Relaxed crystal structures

Ba2InAlO5 (P63/mmc), relaxed in HSE06:
{"group": "P6_3/mmc", "cell": {"a": 5.855, "c": 19.74}, "sites": [["Ba", "2a", 0, 0, 0], ["Ba", "2c", "1/3", "2/3", 0.25], ["Ba", "4f", "1/3", "2/3", 0.6047], ["In", "4f", "1/3", "2/3", 0.0668], ["Al", "4e", 0, 0, 0.1631], ["O", "2b", 0, 0, 0.25], ["O", "6g", 0.5, 0, 0], ["O", "12k", 0.1634, 0.3268, 0.1338]]}

Ba4Al6O13 (I-43m), relaxed in HSE06:
{"group": "I-43m", "cell": {"a": 9.306}, "sites": [["Ba", "8c", 0.1641, 0.1641, 0.1641], ["Al", "12d", 0.25, 0.5, 0], ["O", "24g", 0.1503, 0.1503, 0.4474], ["O", "2a", 0, 0, 0]]}

Ba8Al12O25 (P-43m), relaxed in HSE06:
{"group": "P-43m", "cell": {"a": 9.391}, "sites": [["Ba", "4e", 0.1682, 0.1682, 0.1682], ["Ba", "4e", 0.6815, 0.6815, 0.6815], ["Al", "12h", 0.2497, 0.5, 0], ["O", "12i", 0.1512, 0.1512, 0.4551], ["O", "12i", 0.653, 0.653, 0.9561], ["O", "1a", 0, 0, 0]]}

Ba7Al12O25 (R3m), relaxed in HSE06:
{"group": "R3m", "cell": {"a": 13.318, "c": 16.154}, "sites": [["Ba", "3a", 0, 0, 0.165], ["Ba", "9b", -0.1114, 0.1114, 0.9385], ["Ba", "9b", -0.1289, 0.1289, 0.4371], ["Al", "18c", 0, 0.2482, 0.2502], ["Al", "18c", 0.3346, 0.4207, 0.4167], ["O", "9b", -0.1007, 0.1007, 0.2589], ["O", "9b", -0.1945, 0.1945, 0.0524], ["O", "18c", 0.3075, 0.3089, 0.8473], ["O", "9b", -0.1034, 0.1034, 0.763], ["O", "9b", -0.2072, 0.2072, 0.547], ["O", "18c", 0.3002, 0.3038, 0.3485], ["O", "3a", 0, 0, 0.0039]]}

Ba2InAlO5 (I4/mmm), relaxed in HSE06:
{"group": "I4/mmm", "cell": {"a": 11.952, "c": 7.734}, "sites": [["Ba", "4e", 0, 0, 0.2384], ["Ba", "8f", 0.25, 0.25, 0.25], ["Ba", "4d", 0, 0.5, 0.25], ["In", "8i", 0.247, 0, 0], ["Al", "8j", 0.2101, 0.5, 0], ["O", "8h", 0.1289, 0.1289, 0], ["O", "16n", 0, 0.2248, 0.2978], ["O", "16l", 0.1237, 0.3783, 0]]}

Ba2InAlO5 (P-6m2), relaxed in HSE06:
{"group": "P-6m2", "cell": {"a": 5.877, "c": 9.988}, "sites": [["Ba", "1b", 0, 0, 0.5], ["Ba", "1c", "1/3", "2/3", 0], ["Ba", "2i", "2/3", "1/3", 0.3054], ["In", "2h", "1/3", "2/3", 0.355], ["Al", "2g", 0, 0, 0.1716], ["O", "1a", 0, 0, 0], ["O", "3k", 0.4945, 0.5055, 0.5], ["O", "6n", 0.1625, 0.8375, 0.2301]]}

Ba2InAlO5 (P4/ncc), relaxed in HSE06:
{"group": "P4/ncc", "origin": 1, "cell": {"a": 7.242, "c": 11.827}, "sites": [["Ba", "8f", 0.2046, 0.2046, 0.25], ["In", "4c", 0, 0.5, 0.0778], ["Al", "4b", 0, 0, 0], ["O", "16g", -0.0381, 0.199, 0.0863], ["O", "4c", 0, 0.5, 0.2613]]}

Ba2InAlO5 (Imma), relaxed in HSE06:
{"group": "Imma", "cell": {"a": 5.852, "b": 15.337, "c": 6.116}, "sites": [["Ba", "8h", 0, 0.1195, 0.5138], ["In", "4a", 0, 0, 0], ["Al", "4e", 0, 0.25, 0.0798], ["O", "4c", 0.25, 0.25, 0.25], ["O", "8g", 0.25, 0.0097, 0.25], ["O", "8h", 0, 0.1505, 0.9399]]}
